Relaxed structures: P63/mmc Al5C3N(0001) on Fm-3m GeTe(111)

7 cells of Al5C3N(0001) on 4 of GeTe(111), with [1-540] along [01-1]; the film is strained by −4.3% and −4.3% in the plane and +1.9% along its normal. The learned potential PET-MAD placed the film on the substrate, for up to three pairs of terminations. DFT then relaxed up to 6 Å on each side of the interface, with the rest of the substrate held and the rest of the film rigid, and the same atoms of each slab alone.

The interface (70 Al, 42 C, 28 Ge, 14 N and 28 Te atoms), relaxed in r2SCAN+rVV10:
182
Lattice="4.2036 7.2808 0 -8.4071 0 0 0 0 60.48" pbc="T T F"
Ge -2.088 6.057 7.585
Ge 2.116 6.057 7.585
Te -6.301 1.146 8.975
Te -2.098 1.146 8.975
Te -4.189 4.823 8.957
Te 0.015 4.823 8.957
Ge -4.196 0.042 10.51
Ge 0.008 0.042 10.51
Ge -2.097 3.708 11.028
Ge 2.106 3.708 11.028
Te -4.2 2.41 12.493
Te 0.004 2.41 12.493
Te -2.101 6.015 12.578
Te 2.103 6.015 12.578
Ge -6.305 1.214 14.26
Ge -2.102 1.214 14.26
Ge -4.204 4.854 14.26
Ge 0 4.854 14.26
Te -4.204 0 15.976
Te 0 0 15.976
Te -2.102 3.64 15.976
Te 2.102 3.64 15.976
Ge -4.204 2.427 17.692
Ge 0 2.427 17.692
Ge -2.102 6.067 17.692
Ge 2.102 6.067 17.692
Te -6.305 1.214 19.408
Te -2.102 1.214 19.408
Te -4.204 4.854 19.408
Te 0 4.854 19.408
Ge -4.204 0 21.124
Ge 0 0 21.124
Ge -2.102 3.64 21.124
Ge 2.102 3.64 21.124
Te -4.204 2.427 22.84
Te 0 2.427 22.84
Te -2.102 6.067 22.84
Te 2.102 6.067 22.84
Ge -6.305 1.214 24.556
Ge -2.102 1.214 24.556
Ge -4.204 4.854 24.556
Ge 0 4.854 24.556
Te -4.213 0.025 26.284
Te -0.006 0.034 26.321
Te -2.097 3.657 26.275
Te 2.082 3.662 26.295
Ge -2.086 6.031 27.761
Ge 2.131 5.989 27.771
Ge -4.192 2.36 28.224
Ge 0.01 2.364 28.26
Te -4.266 4.943 29.7
Te -6.315 1.151 29.767
Te -2.127 1.273 29.881
Te 0.032 4.898 29.857
Ge -6.241 3.541 31.013
Ge -2.157 3.69 31.043
Al -5.648 3.283 33.645
Al -2.627 4.309 33.64
Al -6.239 0.156 33.664
Al -3.236 1.19 33.673
Al -0.226 2.225 33.724
Al 0.373 5.361 33.683
Al 3.376 6.4 33.686
C -1.437 0.851 34.022
C -6.833 1.887 34.031
C -3.842 2.929 33.999
C -0.819 3.97 34.026
C 2.173 5.025 34.034
C -3.229 6.047 33.998
C -0.236 7.094 34.002
Al -1.436 0.849 35.947
Al -3.838 2.936 35.932
Al -3.231 6.052 35.93
Al -0.234 7.095 35.933
Al -6.831 1.894 35.951
Al -0.834 3.975 35.952
Al 2.171 5.013 35.952
C -2.635 4.32 36.95
C -6.236 0.159 36.953
C -3.236 1.201 36.95
C -0.232 2.24 36.958
C -5.635 3.281 36.957
C 0.367 5.362 36.957
C 3.374 6.4 36.956
Al -8.038 0.504 37.96
Al -5.032 1.546 37.961
Al -2.036 2.587 37.96
Al 0.968 3.627 37.963
Al -4.433 4.668 37.961
Al -1.434 5.711 37.96
Al 1.567 6.748 37.961
C -8.039 0.507 39.877
C -5.036 1.547 39.877
C -2.034 2.587 39.877
C 0.969 3.627 39.877
C -4.436 4.667 39.877
C -1.433 5.707 39.877
C 1.569 6.747 39.877
Al -6.237 0.16 40.199
Al -3.235 1.2 40.199
Al -0.232 2.24 40.199
Al -5.637 3.28 40.199
Al -2.634 4.321 40.199
Al 0.368 5.361 40.199
Al 3.371 6.401 40.199
N -6.238 0.161 42.244
Al -8.04 0.507 42.239
N -3.235 1.201 42.244
Al -5.037 1.547 42.239
N -0.233 2.241 42.244
Al -2.035 2.587 42.239
N -5.637 3.281 42.244
Al 0.968 3.628 42.239
N -2.635 4.321 42.244
Al -4.437 4.668 42.239
N 0.368 5.361 42.244
Al -1.434 5.708 42.239
N 3.371 6.402 42.244
Al 1.568 6.748 42.239
Al -6.238 0.159 44.285
Al -3.235 1.199 44.285
Al -0.233 2.239 44.285
Al -5.637 3.279 44.285
Al -2.635 4.319 44.285
Al 0.368 5.359 44.285
Al 3.37 6.4 44.285
C -8.04 0.505 44.612
C -5.037 1.546 44.612
C -2.035 2.586 44.612
C 0.968 3.626 44.612
C -4.436 4.666 44.612
C -1.434 5.706 44.612
C 1.569 6.746 44.612
Al -8.039 0.508 46.524
Al -5.037 1.548 46.524
Al -2.034 2.588 46.524
Al 0.968 3.628 46.524
Al -4.436 4.668 46.524
Al -1.434 5.708 46.524
Al 1.569 6.748 46.524
C -6.237 0.161 47.531
C -3.234 1.201 47.531
C -0.232 2.241 47.531
C -5.636 3.281 47.531
C -2.634 4.321 47.531
C 0.369 5.362 47.531
C 3.372 6.402 47.531
Al -1.432 0.854 48.534
Al -6.837 1.894 48.534
Al -3.834 2.934 48.534
Al -0.832 3.975 48.534
Al 2.171 5.015 48.534
Al -3.234 6.055 48.534
Al -0.231 7.095 48.534
C -1.435 0.851 50.438
C -6.84 1.891 50.438
C -3.837 2.932 50.438
C -0.834 3.972 50.438
C 2.168 5.012 50.438
C -3.237 6.052 50.438
C -0.234 7.092 50.438
Al -6.239 0.158 50.79
Al -3.237 1.198 50.79
Al -0.234 2.238 50.79
Al -5.639 3.278 50.79
Al -2.636 4.318 50.79
Al 0.366 5.358 50.79
Al 3.369 6.398 50.79
Al -1.436 0.85 52.731
Al -6.841 1.89 52.731
Al -3.838 2.93 52.731
Al -0.835 3.97 52.731
Al 2.167 5.01 52.731
Al -3.237 6.05 52.731
Al -0.235 7.091 52.731
N -6.24 0.156 52.869
N -3.237 1.196 52.869
N -0.235 2.236 52.869
N -5.639 3.276 52.869
N -2.637 4.316 52.869
N 0.366 5.357 52.869
N 3.368 6.397 52.869

The strained slab of P63/mmc Al5C3N(0001) alone (70 Al, 42 C and 14 N atoms), relaxed in r2SCAN+rVV10:
126
Lattice="4.2036 7.2808 0 -8.4071 0 0 0 0 33.6" pbc="T T F"
Al -6.245 0.162 7.237
Al -3.243 1.202 7.237
Al -0.24 2.242 7.237
Al -5.645 3.283 7.237
Al -2.642 4.323 7.237
Al 0.361 5.363 7.237
Al 3.363 6.403 7.237
C -1.441 0.856 7.53
C -6.846 1.896 7.53
C -3.843 2.936 7.53
C -0.84 3.976 7.53
C 2.162 5.016 7.53
C -3.242 6.056 7.53
C -0.24 7.096 7.53
Al -1.441 0.856 9.457
Al -6.846 1.896 9.457
Al -3.843 2.936 9.457
Al -0.84 3.976 9.457
Al 2.162 5.016 9.457
Al -3.243 6.057 9.457
Al -0.24 7.097 9.457
C -6.245 0.163 10.469
C -3.242 1.203 10.469
C -0.24 2.243 10.469
C -5.645 3.283 10.469
C -2.642 4.323 10.469
C 0.361 5.364 10.469
C 3.363 6.404 10.469
Al -8.046 0.51 11.476
Al -5.044 1.55 11.476
Al -2.041 2.59 11.476
Al 0.961 3.63 11.476
Al -4.443 4.67 11.476
Al -1.441 5.71 11.476
Al 1.562 6.75 11.476
C -8.046 0.51 13.392
C -5.044 1.55 13.392
C -2.041 2.59 13.392
C 0.961 3.63 13.392
C -4.443 4.67 13.392
C -1.441 5.71 13.392
C 1.562 6.75 13.392
Al -6.245 0.163 13.714
Al -3.242 1.203 13.714
Al -0.24 2.243 13.714
Al -5.644 3.283 13.714
Al -2.642 4.324 13.714
Al 0.361 5.364 13.714
Al 3.363 6.404 13.714
N -6.245 0.164 15.759
Al -8.047 0.51 15.754
N -3.243 1.204 15.759
Al -5.045 1.55 15.754
N -0.24 2.244 15.759
Al -2.042 2.59 15.754
N -5.645 3.284 15.759
Al 0.96 3.631 15.754
N -2.642 4.324 15.759
Al -4.444 4.671 15.754
N 0.36 5.364 15.759
Al -1.442 5.711 15.754
N 3.363 6.404 15.759
Al 1.561 6.751 15.754
Al -6.245 0.162 17.8
Al -3.243 1.202 17.8
Al -0.24 2.242 17.8
Al -5.645 3.282 17.8
Al -2.642 4.322 17.8
Al 0.36 5.362 17.8
Al 3.363 6.403 17.8
C -8.047 0.508 18.127
C -5.045 1.549 18.127
C -2.042 2.589 18.127
C 0.961 3.629 18.127
C -4.444 4.669 18.127
C -1.442 5.709 18.127
C 1.561 6.749 18.127
Al -8.047 0.511 20.039
Al -5.044 1.551 20.039
Al -2.042 2.591 20.039
Al 0.961 3.631 20.039
Al -4.444 4.671 20.039
Al -1.441 5.711 20.039
Al 1.561 6.751 20.039
C -6.244 0.164 21.046
C -3.242 1.204 21.046
C -0.239 2.244 21.046
C -5.644 3.284 21.046
C -2.641 4.324 21.046
C 0.361 5.365 21.046
C 3.364 6.405 21.046
Al -1.44 0.857 22.049
Al -6.844 1.897 22.049
Al -3.842 2.938 22.049
Al -0.839 3.978 22.049
Al 2.163 5.018 22.049
Al -3.241 6.058 22.049
Al -0.239 7.098 22.049
C -1.443 0.854 23.953
C -6.847 1.894 23.953
C -3.845 2.934 23.953
C -0.842 3.975 23.953
C 2.16 5.015 23.953
C -3.244 6.055 23.953
C -0.242 7.095 23.953
Al -6.247 0.161 24.305
Al -3.245 1.201 24.305
Al -0.242 2.241 24.305
Al -5.646 3.281 24.305
Al -2.644 4.321 24.305
Al 0.359 5.361 24.305
Al 3.361 6.401 24.305
Al -1.444 0.853 26.246
Al -6.848 1.893 26.246
Al -3.846 2.933 26.246
Al -0.843 3.973 26.246
Al 2.16 5.013 26.246
Al -3.245 6.053 26.246
Al -0.242 7.094 26.246
N -6.247 0.159 26.384
N -3.245 1.199 26.384
N -0.242 2.239 26.384
N -5.647 3.279 26.384
N -2.644 4.319 26.384
N 0.358 5.36 26.384
N 3.361 6.4 26.384

The interface (70 Al, 42 C, 28 Ge, 14 N and 28 Te atoms), relaxed in r2SCAN+rVV10:
182
Lattice="4.2036 7.2808 0 -8.4071 0 0 0 0 60.48" pbc="T T F"
Ge -2.088 6.057 7.43
Ge 2.116 6.057 7.43
Te -6.301 1.146 8.82
Te -2.098 1.146 8.82
Te -4.189 4.823 8.802
Te 0.015 4.823 8.802
Ge -4.196 0.042 10.355
Ge 0.008 0.042 10.355
Ge -2.097 3.708 10.873
Ge 2.106 3.708 10.873
Te -4.2 2.41 12.338
Te 0.004 2.41 12.338
Te -2.101 6.015 12.423
Te 2.103 6.015 12.423
Ge -6.305 1.214 14.105
Ge -2.102 1.214 14.105
Ge -4.204 4.854 14.105
Ge 0 4.854 14.105
Te -4.204 0 15.821
Te 0 0 15.821
Te -2.102 3.64 15.821
Te 2.102 3.64 15.821
Ge -4.204 2.427 17.537
Ge 0 2.427 17.537
Ge -2.102 6.067 17.537
Ge 2.102 6.067 17.537
Te -6.305 1.214 19.253
Te -2.102 1.214 19.253
Te -4.204 4.854 19.253
Te 0 4.854 19.253
Ge -4.204 0 20.969
Ge 0 0 20.969
Ge -2.102 3.64 20.969
Ge 2.102 3.64 20.969
Te -4.204 2.427 22.685
Te 0 2.427 22.685
Te -2.102 6.067 22.685
Te 2.102 6.067 22.685
Ge -6.305 1.214 24.401
Ge -2.102 1.214 24.401
Ge -4.204 4.854 24.401
Ge 0 4.854 24.401
Te -0.004 0.04 26.123
Te -2.11 3.672 26.124
Te 2.099 3.675 26.1
Te -4.203 0.039 26.152
Ge -2.096 6.024 27.573
Ge 2.079 6 27.634
Ge -4.187 2.381 28.142
Ge -0.019 2.376 28.105
Te -0.005 4.951 29.571
Te -2.118 1.222 29.676
Te -6.33 1.269 29.715
Te -4.221 4.91 29.728
Ge 2.038 3.669 30.87
Ge -2.071 3.613 30.979
Al 1.736 3.874 33.518
N -3.679 0.062 33.824
N -0.674 1.107 33.82
N -6.083 2.151 33.829
N -3.088 3.186 33.817
N -0.056 4.219 33.806
N 2.914 5.261 33.82
N -2.476 6.3 33.819
Al -7.28 0.753 33.955
Al -4.282 1.789 33.987
Al -1.276 2.838 33.988
Al -3.687 4.926 33.989
Al -0.674 5.955 33.96
Al 2.326 7.003 33.955
Al -3.681 0.058 35.908
Al -0.672 1.097 35.907
Al -6.105 2.203 35.881
Al -3.082 3.188 35.927
Al -0.01 4.212 35.881
Al 2.876 5.223 35.88
Al -2.475 6.307 35.906
C -7.269 0.767 36.245
C -4.294 1.798 36.239
C -1.268 2.848 36.232
C -3.699 4.927 36.235
C -0.673 5.939 36.241
C 2.329 6.99 36.246
C 1.727 3.878 36.391
Al -7.276 0.768 38.165
Al -4.293 1.801 38.164
Al -1.267 2.845 38.161
Al 1.725 3.88 38.236
Al -3.694 4.924 38.162
Al -0.673 5.948 38.164
Al 2.326 6.99 38.166
C -3.681 0.066 39.184
C -0.678 1.106 39.184
C -6.082 2.146 39.184
C -3.08 3.186 39.184
C -0.077 4.226 39.184
C 2.925 5.267 39.184
C -2.48 6.307 39.184
Al -5.482 0.413 40.189
Al -2.479 1.453 40.189
Al 0.523 2.493 40.189
Al -4.881 3.533 40.189
Al -1.879 4.574 40.189
Al 1.124 5.614 40.189
Al -4.281 6.654 40.189
C -5.485 0.412 42.102
C -2.483 1.452 42.102
C 0.52 2.492 42.102
C -4.885 3.532 42.102
C -1.882 4.572 42.102
C 1.12 5.612 42.102
C -4.284 6.652 42.102
Al -3.684 0.065 42.426
Al -0.681 1.105 42.426
Al -6.086 2.145 42.426
Al -3.083 3.186 42.426
Al -0.081 4.226 42.426
Al 2.922 5.266 42.426
Al -2.483 6.306 42.426
N -3.683 0.064 44.469
Al -5.484 0.411 44.466
N -0.68 1.104 44.469
Al -2.482 1.451 44.466
N -6.085 2.144 44.469
Al 0.521 2.491 44.466
N -3.082 3.184 44.469
Al -4.884 3.531 44.466
N -0.08 4.224 44.469
Al -1.881 4.572 44.466
N 2.923 5.265 44.469
Al 1.121 5.612 44.466
N -2.482 6.305 44.469
Al -4.283 6.652 44.466
Al -3.684 0.065 46.512
Al -0.681 1.106 46.512
Al -6.086 2.146 46.512
Al -3.083 3.186 46.512
Al -0.08 4.226 46.512
Al 2.922 5.266 46.512
Al -2.482 6.306 46.512
C -5.485 0.412 46.838
C -2.482 1.452 46.838
C 0.52 2.492 46.838
C -4.884 3.532 46.838
C -1.882 4.572 46.838
C 1.121 5.613 46.838
C -4.284 6.653 46.838
Al -5.479 0.41 48.747
Al -2.477 1.45 48.747
Al 0.526 2.491 48.747
Al -4.879 3.531 48.747
Al -1.876 4.571 48.747
Al 1.127 5.611 48.747
Al -4.278 6.651 48.747
C -3.678 0.063 49.739
C -0.676 1.103 49.739
C -6.08 2.143 49.739
C -3.078 3.183 49.739
C -0.075 4.223 49.739
C 2.927 5.264 49.739
C -2.477 6.304 49.739
Al -7.281 0.759 50.766
Al -4.278 1.799 50.766
Al -1.276 2.839 50.766
Al 1.727 3.879 50.766
Al -3.678 4.919 50.766
Al -0.675 5.959 50.766
Al 2.327 6.999 50.766
C -7.282 0.754 52.694
C -4.279 1.794 52.694
C -1.277 2.834 52.694
C 1.726 3.875 52.694
C -3.679 4.915 52.694
C -0.676 5.955 52.694
C 2.326 6.995 52.694
Al -3.679 0.061 53.011
Al -0.677 1.101 53.011
Al -6.081 2.142 53.011
Al -3.079 3.182 53.011
Al -0.076 4.222 53.011
Al 2.926 5.262 53.011
Al -2.478 6.302 53.011

The strained slab of P63/mmc Al5C3N(0001) alone (70 Al, 42 C and 14 N atoms), relaxed in r2SCAN+rVV10:
126
Lattice="4.2036 7.2808 0 -8.4071 0 0 0 0 33.6" pbc="T T F"
N -3.691 0.078 7.208
N -0.689 1.119 7.208
N -6.093 2.158 7.208
N -3.09 3.198 7.208
N -0.087 4.239 7.208
N 2.915 5.279 7.208
N -2.489 6.319 7.208
Al -7.294 0.771 7.343
Al -4.292 1.812 7.343
Al -1.288 2.852 7.343
Al 1.714 3.892 7.343
Al -3.691 4.932 7.343
Al -0.688 5.972 7.343
Al 2.314 7.012 7.343
Al -3.69 0.079 9.288
Al -0.688 1.119 9.288
Al -6.092 2.159 9.288
Al -3.09 3.2 9.288
Al -0.087 4.24 9.288
Al 2.915 5.28 9.288
Al -2.489 6.32 9.288
C -7.293 0.773 9.636
C -4.291 1.812 9.636
C -1.288 2.853 9.636
C 1.714 3.893 9.635
C -3.69 4.933 9.636
C -0.688 5.973 9.636
C 2.315 7.013 9.636
Al -7.292 0.774 11.547
Al -4.29 1.814 11.546
Al -1.287 2.854 11.547
Al 1.715 3.894 11.546
Al -3.689 4.934 11.546
Al -0.687 5.975 11.546
Al 2.316 7.015 11.547
C -3.689 0.081 12.555
C -0.687 1.121 12.555
C -6.091 2.161 12.555
C -3.089 3.201 12.555
C -0.086 4.242 12.555
C 2.916 5.282 12.555
C -2.488 6.322 12.555
Al -5.49 0.428 13.56
Al -2.488 1.468 13.56
Al 0.515 2.508 13.56
Al -4.89 3.548 13.56
Al -1.887 4.589 13.56
Al 1.115 5.629 13.56
Al -4.289 6.669 13.56
C -5.494 0.427 15.473
C -2.491 1.467 15.473
C 0.511 2.507 15.473
C -4.893 3.547 15.473
C -1.891 4.587 15.473
C 1.112 5.627 15.473
C -4.293 6.667 15.473
Al -3.692 0.08 15.796
Al -0.69 1.12 15.796
Al -6.094 2.16 15.796
Al -3.092 3.2 15.796
Al -0.089 4.241 15.796
Al 2.913 5.281 15.796
Al -2.491 6.321 15.796
N -3.692 0.079 17.84
Al -5.493 0.426 17.837
N -0.689 1.119 17.84
Al -2.49 1.466 17.837
N -6.094 2.159 17.84
Al 0.512 2.506 17.837
N -3.091 3.199 17.84
Al -4.892 3.546 17.837
N -0.088 4.239 17.84
Al -1.89 4.587 17.837
N 2.914 5.28 17.84
Al 1.113 5.627 17.837
N -2.491 6.32 17.84
Al -4.292 6.667 17.837
Al -3.692 0.08 19.883
Al -0.69 1.121 19.883
Al -6.094 2.161 19.883
Al -3.092 3.201 19.883
Al -0.089 4.241 19.883
Al 2.913 5.281 19.883
Al -2.491 6.321 19.883
C -5.494 0.427 20.209
C -2.491 1.467 20.209
C 0.511 2.507 20.209
C -4.893 3.547 20.209
C -1.891 4.587 20.209
C 1.112 5.628 20.209
C -4.293 6.668 20.209
Al -5.488 0.425 22.118
Al -2.485 1.466 22.118
Al 0.517 2.506 22.118
Al -4.887 3.546 22.118
Al -1.885 4.586 22.118
Al 1.118 5.626 22.118
Al -4.287 6.666 22.118
C -3.687 0.078 23.11
C -0.685 1.118 23.11
C -6.089 2.158 23.11
C -3.087 3.198 23.11
C -0.084 4.238 23.11
C 2.919 5.279 23.11
C -2.486 6.319 23.11
Al -7.29 0.774 24.137
Al -4.287 1.814 24.137
Al -1.285 2.854 24.137
Al 1.718 3.894 24.137
Al -3.687 4.934 24.137
Al -0.684 5.974 24.137
Al 2.319 7.014 24.137
C -7.291 0.769 26.065
C -4.288 1.809 26.065
C -1.286 2.849 26.065
C 1.717 3.89 26.065
C -3.688 4.93 26.065
C -0.685 5.97 26.065
C 2.318 7.01 26.065
Al -3.688 0.076 26.382
Al -0.686 1.116 26.382
Al -6.09 2.156 26.382
Al -3.088 3.197 26.382
Al -0.085 4.237 26.382
Al 2.917 5.277 26.382
Al -2.487 6.317 26.382
